Relaxed structures from a DFT study of Al on Si's site at the C core of the basal 90° Shockley partial in SiC (P63mc)

They can include metastable forms and reference structures, such as a clean host or a free molecule. Learned potentials proposed many of the starting structures, and made any amorphous part.

The defect in the dipole's cell (AlC448Si447, net moment 1 μB), relaxed in r2SCAN:
896
Lattice="19.5527 -20.1928 -1.5565 17.7566 20.1928 1.5522 0 0 12.3107" pbc="T T T"
C 8.89 -5.504 -0.064
C 17.571 -17.965 -0.013
Si 19.368 -17.342 -0.008
C 19.451 -15.449 -0.009
Si 15.94 -14.793 -0.01
Si 21.245 -14.825 -0.009
C 15.969 -12.904 -0.011
C 21.282 -12.921 -0.012
Si 14.207 -12.272 -0.012
Si 19.514 -12.288 -0.011
Si 24.854 -12.308 -0.02
C 14.204 -10.401 -0.013
C 19.52 -10.395 -0.011
C 24.863 -10.393 -0.013
Si 12.429 -9.788 -0.014
Si 17.743 -9.765 -0.011
Si 23.084 -9.756 -0.011
Si 28.433 -9.763 -0.015
C 12.412 -7.916 -0.02
C 17.721 -7.872 -0.011
C 23.075 -7.843 -0.009
C 28.442 -7.83 -0.009
Si 8.883 -7.35 -0.036
Si 14.171 -7.281 -0.013
Si 19.49 -7.241 -0.009
Si 24.857 -7.202 -0.008
Si 30.234 -7.209 -0.017
C 14.131 -5.406 -0.01
C 19.438 -5.351 -0.008
C 24.829 -5.286 -0.003
C 30.259 -5.288 -0.02
Si 10.645 -4.886 -0.02
Si 5.409 -4.809 -0.021
Si 15.875 -4.748 -0.007
Si 21.201 -4.708 -0.009
Si 32.08 -4.693 -0.011
Si 26.618 -4.625 0.029
C 10.656 -3.058 -0.012
C 5.489 -2.926 -0.018
C 15.778 -2.858 0
C 21.089 -2.811 -0.011
C 32.159 -2.784 -0.016
Si 13.99 -2.253 0.002
Si 3.79 -2.236 0.012
Si 19.267 -2.199 -0.006
Si 24.648 -2.124 0.011
Si 30.374 -2.115 -0.028
C 13.794 -0.368 0.025
C 19.063 -0.313 -0.002
C 36 -0.304 -0.004
C 26.566 -2.685 0.086
C 4.051 -0.346 0.073
Si 5.936 0.248 0.128
Si 11.997 0.231 0.066
Si 27.182 0.544 0.353
Si 9.412 0.209 1.182
C 9.028 2.06 1.333
C 8.073 -3.025 1.36
Si 25.071 0.537 1.417
C 20.221 -17.981 1.534
Si 22.036 -17.364 1.538
C 22.116 -15.466 1.531
C 16.803 -15.432 1.528
Si 23.925 -14.854 1.524
Si 18.585 -14.808 1.528
C 13.325 -12.882 1.528
C 18.622 -12.912 1.528
C 23.953 -12.936 1.523
Si 16.858 -12.28 1.527
Si 22.181 -12.297 1.526
C 11.549 -10.41 1.526
C 16.859 -10.398 1.527
C 22.19 -10.393 1.528
C 27.539 -10.404 1.523
Si 9.773 -9.804 1.523
Si 15.085 -9.774 1.527
Si 20.409 -9.763 1.528
Si 25.76 -9.756 1.526
C 9.765 -7.943 1.51
C 15.064 -7.893 1.525
C 20.391 -7.861 1.53
C 25.761 -7.83 1.53
Si 11.53 -7.322 1.525
Si 16.824 -7.256 1.528
Si 22.167 -7.227 1.53
Si 27.548 -7.192 1.534
C 6.257 -5.455 1.515
C 11.51 -5.464 1.528
C 16.774 -5.371 1.531
C 22.119 -5.33 1.531
C 27.556 -5.268 1.546
Si 8.03 -4.871 1.456
Si 13.242 -4.785 1.528
Si 18.527 -4.726 1.532
Si 23.892 -4.679 1.533
Si 29.382 -4.661 1.533
C 2.884 -2.874 1.541
C 13.171 -2.898 1.54
C 18.416 -2.833 1.534
C 23.78 -2.781 1.534
C 29.451 -2.759 1.533
Si 6.373 -2.351 1.527
Si 11.397 -2.308 1.523
Si 16.611 -2.216 1.541
Si 21.94 -2.178 1.532
Si 33.113 -2.177 1.529
C 21.701 -0.293 1.53
C 33.348 -0.282 1.506
Si 19.896 0.329 1.54
Si 35.158 0.338 1.528
Si 29.927 0.402 1.519
C 3.331 2.194 1.544
C 14.389 2.178 1.55
C 19.73 2.221 1.542
Si 10.753 2.745 1.498
Si 16.155 2.821 1.546
Si 21.469 2.868 1.54
Si 31.859 2.899 1.544
C 5.248 4.697 1.539
C 10.688 4.658 1.532
C 16.071 4.713 1.542
C 21.399 4.75 1.545
C 31.919 4.781 1.543
Si 7.064 5.316 1.524
Si 12.464 5.311 1.54
Si 17.838 5.356 1.543
Si 23.147 5.407 1.55
Si 28.427 5.463 1.547
C 7.072 7.247 1.52
C 12.446 7.227 1.54
C 17.8 7.251 1.543
C 23.12 7.283 1.546
C 28.426 7.323 1.542
Si 10.655 7.855 1.54
Si 16.012 7.869 1.543
Si 21.342 7.889 1.544
Si 26.651 7.92 1.547
C 10.659 9.777 1.54
C 16.007 9.765 1.544
C 21.329 9.765 1.542
C 26.644 9.777 1.537
Si 14.228 10.4 1.544
Si 19.558 10.397 1.543
Si 24.867 10.386 1.539
C 14.251 12.309 1.547
C 19.572 12.287 1.544
C 24.866 12.251 1.534
Si 16.04 12.928 1.547
Si 21.347 12.9 1.542
C 16.094 14.824 1.549
C 21.389 14.78 1.543
Si 17.891 15.449 1.55
Si 27.657 -2.104 1.6
C 11.162 -0.426 1.585
C 1.335 -0.319 1.551
C 16.399 -0.331 1.558
Si 3.148 0.303 1.57
Si 14.572 0.286 1.582
C 30.082 2.29 1.556
C 24.917 2.383 1.551
Si 5.173 2.787 1.559
Si 26.664 2.998 1.598
C 26.666 4.848 1.571
C 17.999 17.346 1.555
Si 16.253 17.993 1.553
C 28.154 -0.242 1.717
C 6.742 -0.519 1.762
C 8.28 -0.519 2.467
Si 8.808 -2.345 2.903
Al 7.937 2.716 2.946
Si 8.883 -7.337 3.044
C 8.879 -5.48 3.018
Si 10.617 -4.827 3.048
Si 24.683 -2.126 3.044
C 30.798 -0.25 3.017
C 24.413 -0.24 3.002
C 7.956 4.733 3.034
C 17.567 -17.964 3.067
Si 19.364 -17.341 3.071
C 19.449 -15.448 3.068
Si 15.95 -14.78 3.068
Si 21.243 -14.824 3.067
C 15.976 -12.897 3.067
C 21.281 -12.92 3.065
Si 14.209 -12.274 3.068
Si 19.513 -12.288 3.067
Si 24.856 -12.31 3.061
C 14.207 -10.404 3.066
C 19.519 -10.395 3.067
C 24.864 -10.394 3.065
Si 12.432 -9.792 3.064
Si 17.742 -9.766 3.067
Si 23.084 -9.757 3.066
Si 28.432 -9.762 3.065
C 12.419 -7.926 3.058
C 17.72 -7.874 3.068
C 23.075 -7.843 3.068
C 28.441 -7.829 3.074
Si 14.173 -7.282 3.062
Si 19.489 -7.242 3.069
Si 24.858 -7.203 3.068
Si 30.234 -7.21 3.076
C 14.134 -5.407 3.063
C 19.436 -5.352 3.071
C 24.832 -5.289 3.069
C 30.261 -5.288 3.084
Si 5.409 -4.814 3.065
Si 15.874 -4.745 3.07
Si 21.2 -4.71 3.07
Si 32.086 -4.7 3.075
Si 26.621 -4.627 3.074
C 5.493 -2.939 3.073
C 10.576 -2.935 3.054
C 15.773 -2.853 3.077
C 21.084 -2.815 3.071
C 32.176 -2.8 3.079
C 26.572 -2.689 3.075
Si 3.78 -2.249 3.082
Si 13.979 -2.246 3.084
Si 19.265 -2.2 3.074
Si 30.405 -2.121 3.071
C 3.956 -0.362 3.112
C 13.703 -0.367 3.138
C 19.055 -0.315 3.073
C 35.992 -0.303 3.077
Si 5.749 0.249 3.149
Si 0.501 0.321 3.095
Si 17.25 0.312 3.086
Si 22.551 0.362 3.05
Si 32.558 0.367 3.056
C 5.976 2.101 3.077
C 11.665 2.118 3.084
C 17.076 2.204 3.082
C 22.358 2.247 3.081
C 32.704 2.257 3.078
C 27.527 2.376 3.144
Si 13.448 2.78 3.089
Si 18.827 2.844 3.079
Si 24.071 2.934 3.101
Si 34.484 2.873 3.078
Si 29.278 3.003 3.09
C 13.379 4.681 3.081
C 18.744 4.73 3.081
C 24.033 4.801 3.099
C 29.299 4.851 3.082
Si 9.745 5.286 3.067
Si 15.155 5.333 3.082
Si 20.5 5.376 3.082
Si 25.783 5.449 3.105
Si 31.071 5.439 3.081
C 9.768 7.224 3.076
C 15.124 7.239 3.082
C 20.465 7.263 3.082
C 25.771 7.312 3.089
Si 7.978 7.859 3.071
Si 13.332 7.857 3.082
Si 18.683 7.879 3.082
Si 23.994 7.907 3.085
Si 29.311 7.923 3.082
C 13.332 9.768 3.083
C 18.673 9.765 3.082
C 23.984 9.77 3.079
Si 11.552 10.418 3.082
Si 16.898 10.398 3.083
Si 22.211 10.392 3.081
C 11.568 12.345 3.085
C 16.918 12.297 3.085
C 22.217 12.271 3.08
Si 13.366 12.949 3.085
Si 18.699 12.918 3.084
Si 23.991 12.872 3.073
C 18.751 14.807 3.087
C 13.409 14.852 3.086
Si 20.538 15.428 3.084
Si 15.221 15.465 3.088
C 15.323 17.366 3.089
Si 18.909 17.979 3.095
Si 11.816 0.223 3.183
Si 27.865 0.569 3.428
Si 8.348 0.239 4.3
C 8.057 -3.008 4.492
Si 29.98 0.542 4.488
C 20.217 -17.978 4.612
Si 22.029 -17.36 4.614
C 22.115 -15.463 4.606
C 16.801 -15.434 4.607
Si 23.923 -14.853 4.595
Si 18.585 -14.809 4.608
C 13.322 -12.888 4.607
C 18.621 -12.913 4.607
C 23.951 -12.937 4.599
Si 16.858 -12.28 4.607
Si 22.18 -12.297 4.603
C 11.55 -10.41 4.602
C 16.859 -10.397 4.607
C 22.19 -10.394 4.605
C 27.54 -10.404 4.602
Si 9.773 -9.805 4.598
Si 15.085 -9.773 4.605
Si 20.41 -9.762 4.606
Si 25.761 -9.756 4.603
C 9.766 -7.945 4.583
C 15.062 -7.89 4.604
C 20.393 -7.859 4.607
C 25.76 -7.829 4.608
Si 11.528 -7.32 4.588
Si 16.824 -7.255 4.606
Si 22.17 -7.225 4.607
Si 27.544 -7.183 4.613
C 6.257 -5.463 4.596
C 11.508 -5.459 4.58
C 16.773 -5.371 4.609
C 22.126 -5.325 4.609
C 27.533 -5.244 4.624
Si 8.021 -4.864 4.554
Si 13.248 -4.796 4.602
Si 18.526 -4.726 4.61
Si 23.903 -4.672 4.607
Si 29.338 -4.612 4.609
C 2.886 -2.869 4.623
C 13.184 -2.918 4.612
C 18.414 -2.833 4.613
C 23.813 -2.766 4.6
C 29.334 -2.632 4.606
Si 11.415 -2.362 4.625
Si 6.379 -2.29 4.607
Si 16.612 -2.216 4.616
Si 21.952 -2.176 4.604
Si 33.125 -2.178 4.61
C 1.348 -0.319 4.644
C 16.411 -0.331 4.623
C 21.705 -0.293 4.583
C 33.351 -0.283 4.607
Si 14.595 0.288 4.639
Si 19.895 0.329 4.604
Si 35.157 0.339 4.618
Si 25.118 0.393 4.594
C 8.84 2.06 4.56
C 3.343 2.189 4.645
C 14.403 2.18 4.622
C 19.726 2.22 4.617
C 24.961 2.286 4.63
C 30.135 2.388 4.621
Si 10.665 2.672 4.602
Si 5.189 2.773 4.62
Si 16.161 2.824 4.62
Si 21.464 2.868 4.617
Si 31.892 2.94 4.619
C 10.656 4.621 4.611
C 5.255 4.688 4.617
C 16.075 4.714 4.62
C 21.397 4.751 4.621
C 26.664 4.835 4.646
C 31.938 4.808 4.619
Si 7.072 5.303 4.579
Si 12.446 5.291 4.616
Si 17.84 5.357 4.62
Si 23.141 5.419 4.626
Si 28.426 5.452 4.63
C 7.075 7.239 4.614
C 12.438 7.216 4.619
C 17.801 7.252 4.62
C 23.117 7.29 4.623
C 28.426 7.317 4.622
Si 10.653 7.856 4.614
Si 16.013 7.869 4.62
Si 21.339 7.892 4.621
Si 26.652 7.918 4.625
C 10.659 9.778 4.621
C 16.008 9.765 4.621
C 21.328 9.767 4.62
C 26.644 9.775 4.615
Si 14.229 10.402 4.621
Si 19.557 10.397 4.621
Si 24.868 10.387 4.616
C 14.25 12.312 4.623
C 19.571 12.286 4.622
C 24.867 12.255 4.611
Si 16.04 12.929 4.624
Si 21.346 12.9 4.62
C 16.093 14.825 4.626
C 21.387 14.779 4.621
Si 17.891 15.45 4.627
C 17.998 17.348 4.633
Si 16.25 17.993 4.631
Si 27.385 -2.075 4.667
C 6.595 -0.401 4.686
Si 3.173 0.299 4.668
Si 26.668 2.979 4.671
C 11.026 -0.537 4.837
C 26.897 -0.235 4.78
C 9.48 -0.568 5.516
Si 8.975 -2.387 5.968
C 17.57 -17.965 6.144
Si 19.366 -17.341 6.149
C 19.451 -15.448 6.147
Si 15.94 -14.792 6.145
Si 21.245 -14.824 6.146
C 15.969 -12.904 6.144
C 21.281 -12.92 6.144
Si 14.207 -12.272 6.144
Si 19.513 -12.288 6.144
Si 24.854 -12.313 6.137
C 14.204 -10.401 6.143
C 19.52 -10.395 6.144
C 24.865 -10.398 6.142
Si 12.429 -9.788 6.141
Si 17.743 -9.765 6.144
Si 23.085 -9.758 6.144
Si 28.433 -9.763 6.141
C 12.412 -7.916 6.135
C 17.721 -7.872 6.145
C 23.076 -7.844 6.146
C 28.442 -7.83 6.147
Si 8.883 -7.351 6.119
Si 14.171 -7.281 6.143
Si 19.49 -7.242 6.146
Si 24.858 -7.202 6.147
Si 30.234 -7.209 6.139
C 8.89 -5.505 6.091
C 14.131 -5.405 6.146
C 19.438 -5.351 6.148
C 30.259 -5.288 6.135
Si 10.645 -4.887 6.135
Si 5.409 -4.809 6.133
Si 15.874 -4.747 6.148
Si 21.201 -4.708 6.147
Si 32.08 -4.693 6.144
C 10.655 -3.06 6.145
C 5.489 -2.926 6.135
C 21.089 -2.811 6.144
C 32.159 -2.784 6.14
Si 19.267 -2.199 6.15
Si 30.374 -2.115 6.128
C 24.254 -0.261 6.105
C 30.639 -0.22 6.082
Si 22.495 0.356 6.132
Si 32.5 0.374 6.127
C 11.701 2.122 6.145
Si 7.97 2.716 6.08
C 7.958 4.648 6.127
Si 9.758 5.28 6.141
Si 7.976 7.864 6.148
C 24.829 -5.286 6.152
Si 26.618 -4.625 6.184
C 15.776 -2.857 6.156
C 26.566 -2.685 6.241
Si 13.988 -2.252 6.157
Si 3.789 -2.236 6.165
Si 24.648 -2.124 6.167
C 13.789 -0.367 6.182
C 4.049 -0.346 6.226
C 19.062 -0.313 6.153
C 35.999 -0.304 6.153
Si 11.99 0.232 6.225
Si 0.494 0.324 6.17
Si 17.243 0.312 6.165
C 6.097 2.141 6.182
C 17.074 2.204 6.162
C 22.351 2.247 6.152
C 32.693 2.257 6.156
C 27.515 2.356 6.222
Si 13.466 2.793 6.154
Si 18.826 2.842 6.159
Si 24.067 2.937 6.152
Si 34.48 2.87 6.159
Si 29.269 2.955 6.175
C 13.385 4.689 6.156
C 18.744 4.729 6.159
C 24.031 4.802 6.158
C 29.293 4.822 6.168
Si 15.159 5.337 6.157
Si 20.501 5.374 6.16
Si 25.783 5.447 6.178
Si 31.064 5.429 6.16
C 9.759 7.214 6.152
C 15.126 7.24 6.158
C 20.465 7.262 6.16
C 25.771 7.31 6.166
Si 13.333 7.857 6.156
Si 18.683 7.879 6.16
Si 23.994 7.906 6.162
Si 29.311 7.924 6.159
C 13.334 9.766 6.159
C 18.673 9.765 6.16
C 23.984 9.77 6.156
Si 11.555 10.413 6.16
Si 16.898 10.398 6.16
Si 22.211 10.392 6.158
C 11.574 12.334 6.164
C 16.918 12.298 6.162
C 22.217 12.27 6.158
Si 13.368 12.946 6.164
Si 18.699 12.918 6.162
Si 23.991 12.868 6.152
C 13.415 14.848 6.168
C 18.751 14.808 6.164
Si 20.538 15.43 6.164
Si 15.224 15.464 6.166
C 15.329 17.364 6.17
Si 18.91 17.979 6.176
Si 5.934 0.248 6.273
Si 27.182 0.544 6.509
Si 9.404 0.206 7.355
C 8.071 -3.03 7.516
Si 8.029 -4.875 7.611
Si 25.071 0.537 7.572
C 8.969 2.097 7.579
C 20.225 -17.98 7.69
C 22.118 -15.466 7.686
C 16.803 -15.431 7.683
Si 23.923 -14.854 7.679
Si 18.585 -14.807 7.684
C 13.325 -12.882 7.683
C 18.621 -12.911 7.683
C 23.952 -12.939 7.678
Si 16.857 -12.28 7.682
Si 22.18 -12.297 7.682
C 11.549 -10.41 7.681
C 16.859 -10.397 7.682
C 22.191 -10.394 7.683
C 27.54 -10.408 7.679
Si 9.773 -9.805 7.678
Si 15.085 -9.774 7.682
Si 20.409 -9.763 7.684
Si 25.761 -9.758 7.681
C 9.765 -7.943 7.665
C 15.063 -7.893 7.68
C 20.391 -7.862 7.685
C 25.762 -7.832 7.685
Si 11.53 -7.323 7.68
Si 16.824 -7.256 7.684
Si 22.167 -7.228 7.685
Si 27.548 -7.192 7.69
C 6.256 -5.457 7.67
C 11.51 -5.465 7.684
C 16.774 -5.371 7.686
C 22.12 -5.331 7.687
C 27.555 -5.268 7.701
Si 13.242 -4.785 7.684
Si 18.527 -4.726 7.687
Si 23.892 -4.68 7.688
Si 29.382 -4.661 7.688
C 2.886 -2.871 7.697
C 13.169 -2.896 7.696
C 18.416 -2.833 7.689
C 23.78 -2.782 7.69
C 29.45 -2.759 7.688
Si 6.372 -2.356 7.68
Si 11.395 -2.309 7.679
Si 16.611 -2.216 7.696
Si 21.94 -2.178 7.688
Si 33.113 -2.177 7.684
C 11.158 -0.423 7.747
C 1.339 -0.317 7.708
C 16.399 -0.331 7.713
C 21.702 -0.293 7.685
C 33.348 -0.282 7.662
Si 3.152 0.304 7.723
Si 14.573 0.286 7.737
Si 19.896 0.329 7.694
Si 35.158 0.339 7.684
Si 29.927 0.402 7.674
C 3.348 2.195 7.708
C 14.391 2.178 7.705
C 19.731 2.221 7.696
C 30.081 2.29 7.711
C 24.917 2.384 7.706
Si 5.186 2.795 7.696
Si 10.754 2.754 7.67
Si 16.157 2.822 7.701
Si 21.47 2.868 7.695
Si 31.858 2.899 7.699
C 5.248 4.698 7.692
C 10.69 4.66 7.687
C 16.072 4.713 7.698
C 21.399 4.75 7.7
C 26.666 4.848 7.726
C 31.919 4.781 7.698
Si 7.06 5.304 7.662
Si 12.468 5.313 7.694
Si 17.838 5.356 7.698
Si 23.147 5.407 7.705
Si 28.427 5.463 7.702
C 7.077 7.231 7.684
C 12.445 7.227 7.696
C 17.8 7.251 7.698
C 23.12 7.283 7.701
C 28.426 7.323 7.697
Si 10.653 7.851 7.692
Si 16.013 7.869 7.698
Si 21.342 7.889 7.699
Si 26.651 7.92 7.702
C 10.659 9.774 7.698
C 16.008 9.765 7.699
C 21.33 9.765 7.697
C 26.644 9.777 7.693
Si 14.229 10.4 7.699
Si 19.558 10.397 7.698
Si 24.867 10.386 7.695
C 14.251 12.309 7.702
C 19.572 12.287 7.7
C 24.866 12.251 7.69
Si 16.04 12.928 7.702
Si 21.347 12.9 7.697
C 16.094 14.824 7.705
C 21.389 14.78 7.698
Si 17.891 15.449 7.705
C 17.999 17.346 7.712
Si 16.253 17.993 7.709
Si 27.656 -2.104 7.756
Si 26.664 2.998 7.753
C 6.743 -0.523 7.913
C 28.153 -0.242 7.872
C 8.276 -0.53 8.625
Si 8.807 -2.356 9.059
Si 7.947 2.716 9.123
C 17.567 -17.964 9.221
Si 19.363 -17.34 9.225
C 19.449 -15.447 9.223
Si 15.95 -14.78 9.223
Si 21.243 -14.823 9.223
C 15.975 -12.897 9.223
C 21.28 -12.92 9.221
Si 14.209 -12.274 9.223
Si 19.512 -12.288 9.222
Si 24.856 -12.316 9.215
C 14.206 -10.404 9.222
C 19.519 -10.395 9.223
C 24.867 -10.399 9.22
Si 12.432 -9.793 9.219
Si 17.742 -9.766 9.222
Si 23.085 -9.759 9.222
Si 28.433 -9.762 9.22
C 12.419 -7.927 9.214
C 17.72 -7.874 9.223
C 23.076 -7.845 9.223
C 28.442 -7.829 9.229
Si 8.883 -7.338 9.2
Si 14.173 -7.282 9.218
Si 19.489 -7.242 9.224
Si 24.858 -7.203 9.224
Si 30.234 -7.209 9.231
C 8.879 -5.481 9.174
C 14.134 -5.407 9.218
C 19.436 -5.352 9.226
C 24.832 -5.289 9.224
C 30.261 -5.288 9.239
Si 5.409 -4.816 9.22
Si 10.617 -4.83 9.203
Si 15.874 -4.746 9.225
Si 21.2 -4.71 9.225
Si 32.086 -4.7 9.23
Si 26.621 -4.627 9.229
C 5.494 -2.94 9.228
C 10.575 -2.938 9.21
C 15.774 -2.853 9.232
C 21.085 -2.815 9.226
C 32.176 -2.801 9.235
C 26.572 -2.689 9.23
Si 3.785 -2.246 9.236
Si 13.981 -2.246 9.239
Si 19.265 -2.2 9.229
Si 24.683 -2.126 9.199
Si 30.405 -2.121 9.226
C 19.056 -0.315 9.228
C 30.798 -0.25 9.172
C 35.994 -0.302 9.232
C 24.413 -0.24 9.158
Si 17.251 0.312 9.24
Si 22.551 0.362 9.205
Si 32.558 0.367 9.212
C 6.066 2.131 9.223
C 11.67 2.119 9.241
C 17.08 2.205 9.236
C 22.359 2.247 9.236
C 32.703 2.257 9.233
Si 2.489 2.83 9.25
Si 13.457 2.781 9.244
Si 18.829 2.845 9.233
Si 34.483 2.874 9.233
Si 29.278 3.003 9.245
C 7.954 4.642 9.183
C 13.381 4.681 9.236
C 18.745 4.731 9.236
C 29.299 4.851 9.237
Si 9.759 5.274 9.221
Si 15.157 5.334 9.238
Si 20.501 5.376 9.237
Si 31.071 5.439 9.237
C 9.759 7.208 9.231
C 15.124 7.239 9.237
C 20.465 7.263 9.237
C 25.771 7.312 9.245
Si 7.977 7.859 9.226
Si 13.332 7.858 9.237
Si 18.683 7.879 9.237
Si 23.994 7.906 9.24
Si 29.311 7.923 9.237
C 13.333 9.767 9.239
C 18.673 9.765 9.237
C 23.984 9.77 9.234
Si 11.553 10.416 9.237
Si 16.898 10.399 9.238
Si 22.211 10.392 9.236
C 11.568 12.344 9.241
C 16.919 12.298 9.24
C 22.217 12.27 9.235
Si 13.366 12.949 9.24
Si 18.7 12.918 9.239
Si 23.99 12.871 9.228
C 18.752 14.808 9.242
C 13.409 14.852 9.241
Si 20.539 15.429 9.24
Si 15.221 15.465 9.243
C 15.323 17.366 9.245
C 13.706 -0.366 9.294
C 3.97 -0.35 9.267
Si 5.768 0.242 9.302
Si 11.823 0.22 9.34
Si 0.503 0.322 9.25
C 27.527 2.376 9.299
Si 24.071 2.934 9.256
C 24.033 4.801 9.254
Si 25.783 5.449 9.26
Si 18.91 17.98 9.251
Si 27.864 0.569 9.583
Si 8.344 0.214 10.445
C 8.055 -3.011 10.648
Si 29.98 0.542 10.643
C 8.797 2.079 10.644
C 9.766 -7.945 10.739
Si 11.528 -7.321 10.744
C 11.508 -5.459 10.736
Si 8.02 -4.867 10.71
C 21.705 -0.293 10.739
Si 25.118 0.393 10.75
Si 7.068 5.288 10.75
C 20.218 -17.978 10.761
Si 22.03 -17.36 10.766
C 22.115 -15.464 10.759
C 16.801 -15.434 10.762
Si 23.923 -14.853 10.758
Si 18.585 -14.809 10.763
C 13.322 -12.888 10.762
C 18.621 -12.913 10.762
C 23.951 -12.938 10.753
Si 16.858 -12.28 10.762
Si 22.18 -12.297 10.759
C 11.55 -10.41 10.758
C 16.859 -10.397 10.762
C 22.19 -10.394 10.76
C 27.54 -10.405 10.754
Si 9.773 -9.806 10.753
Si 15.085 -9.773 10.76
Si 20.41 -9.762 10.761
Si 25.761 -9.756 10.759
C 15.063 -7.891 10.759
C 20.393 -7.86 10.762
C 25.76 -7.829 10.763
Si 16.824 -7.255 10.761
Si 22.17 -7.225 10.763
Si 27.544 -7.184 10.768
C 6.256 -5.463 10.752
C 16.773 -5.371 10.764
C 22.126 -5.325 10.764
C 27.533 -5.244 10.779
Si 13.249 -4.797 10.758
Si 18.527 -4.727 10.765
Si 23.903 -4.673 10.762
Si 29.337 -4.612 10.765
C 2.888 -2.865 10.777
C 13.186 -2.919 10.767
C 18.415 -2.834 10.768
C 23.813 -2.766 10.755
C 29.334 -2.632 10.761
Si 11.417 -2.364 10.779
Si 6.377 -2.296 10.764
Si 16.613 -2.217 10.771
Si 21.952 -2.176 10.759
Si 33.125 -2.178 10.765
Si 27.385 -2.075 10.823
C 6.595 -0.403 10.845
C 1.353 -0.317 10.798
C 16.414 -0.332 10.778
C 33.351 -0.283 10.762
Si 3.18 0.299 10.825
Si 14.6 0.288 10.794
Si 19.895 0.329 10.759
Si 35.157 0.339 10.773
C 3.363 2.189 10.791
C 14.412 2.18 10.774
C 19.726 2.22 10.772
C 24.96 2.286 10.785
C 30.135 2.388 10.777
Si 10.687 2.679 10.755
Si 5.207 2.78 10.789
Si 16.167 2.825 10.774
Si 21.464 2.868 10.772
Si 31.891 2.94 10.774
Si 26.667 2.979 10.826
C 10.657 4.618 10.767
C 5.255 4.687 10.773
C 16.077 4.715 10.775
C 21.397 4.751 10.776
C 26.664 4.835 10.802
C 31.937 4.808 10.775
Si 12.452 5.292 10.773
Si 17.841 5.357 10.775
Si 23.141 5.419 10.782
Si 28.426 5.452 10.785
C 7.08 7.222 10.76
C 12.437 7.215 10.774
C 17.802 7.252 10.776
C 23.117 7.29 10.779
C 28.426 7.317 10.778
Si 10.651 7.851 10.772
Si 16.014 7.87 10.775
Si 21.34 7.892 10.777
Si 26.652 7.918 10.78
C 10.658 9.774 10.774
C 16.008 9.766 10.776
C 21.328 9.767 10.775
C 26.644 9.775 10.77
Si 14.229 10.403 10.776
Si 19.557 10.397 10.776
Si 24.868 10.387 10.772
C 14.251 12.312 10.778
C 19.571 12.286 10.778
C 24.867 12.255 10.767
Si 16.04 12.929 10.779
Si 21.346 12.899 10.775
C 16.094 14.825 10.781
C 21.387 14.779 10.777
Si 17.891 15.451 10.782
C 18 17.349 10.788
Si 16.251 17.994 10.786
C 26.896 -0.235 10.935
C 11.034 -0.537 10.986
C 9.489 -0.568 11.653
Si 8.976 -2.385 12.119
C 30.639 -0.22 12.237
Si 7.974 2.71 12.249
C 24.254 -0.261 12.261
Si 0.495 0.324 12.324
Si 17.244 0.312 12.321
Si 22.495 0.356 12.288
Si 32.5 0.374 12.282
C 6.099 2.14 12.344
C 11.719 2.121 12.286
C 17.074 2.204 12.318
C 22.351 2.247 12.308
C 32.693 2.257 12.311
Si 13.476 2.794 12.303
Si 18.827 2.842 12.314
Si 24.067 2.937 12.308
Si 34.481 2.87 12.314
Si 29.269 2.955 12.331
C 7.96 4.643 12.287
C 13.387 4.689 12.311
C 18.745 4.729 12.315
C 24.031 4.802 12.314
C 29.293 4.822 12.323
Si 9.758 5.277 12.305
Si 15.16 5.338 12.312
Si 20.501 5.374 12.316
Si 25.783 5.447 12.334
Si 31.064 5.429 12.315
C 9.759 7.212 12.309
C 15.126 7.241 12.313
C 20.465 7.262 12.316
C 25.771 7.31 12.321
Si 7.976 7.864 12.303
Si 13.333 7.856 12.312
Si 18.683 7.879 12.315
Si 23.994 7.906 12.317
Si 29.311 7.923 12.314
C 13.334 9.765 12.313
C 18.673 9.765 12.315
C 23.984 9.77 12.312
Si 11.555 10.413 12.314
Si 16.898 10.399 12.316
Si 22.211 10.392 12.313
C 11.574 12.334 12.318
C 16.918 12.298 12.318
C 22.217 12.269 12.313
Si 13.368 12.946 12.319
Si 18.7 12.919 12.317
Si 23.991 12.867 12.308
C 13.415 14.849 12.323
C 18.752 14.809 12.32
Si 20.539 15.431 12.319
Si 15.224 15.464 12.322
C 15.329 17.364 12.325
Si 18.912 17.98 12.331
C 27.515 2.356 12.377
